Relaxed crystal structures

NaBaBi (P63/mmc), relaxed in r2SCAN+rVV10:
{"group": "P6_3/mmc", "cell": {"a": 5.943, "c": 7.281}, "sites": [["Ba", "2c", "1/3", "2/3", 0.25], ["Na", "2a", 0, 0, 0], ["Bi", "2d", "1/3", "2/3", 0.75]]}

BaGaBi (P-3m1), relaxed in r2SCAN+rVV10:
{"group": "P-3m1", "cell": {"a": 4.652, "c": 10.749}, "sites": [["Ba", "1a", 0, 0, 0], ["Ba", "1b", 0, 0, 0.5], ["Bi", "2d", "1/3", "2/3", 0.2128], ["Ga", "2d", "1/3", "2/3", 0.6813]]}

BaInBi (P3m1), relaxed in r2SCAN:
{"group": "P3m1", "cell": {"a": 4.904, "c": 5.485}, "sites": [["Ba", "1a", 0, 0, 0], ["Bi", "1b", "1/3", "2/3", 0.3989], ["In", "1c", "2/3", "1/3", 0.6224]]}

BaInBi (P-3m1), relaxed in r2SCAN+rVV10:
{"group": "P-3m1", "cell": {"a": 4.845, "c": 10.988}, "sites": [["Ba", "1a", 0, 0, 0], ["Ba", "1b", 0, 0, 0.5], ["Bi", "2d", "1/3", "2/3", 0.1982], ["In", "2d", "1/3", "2/3", 0.6881]]}
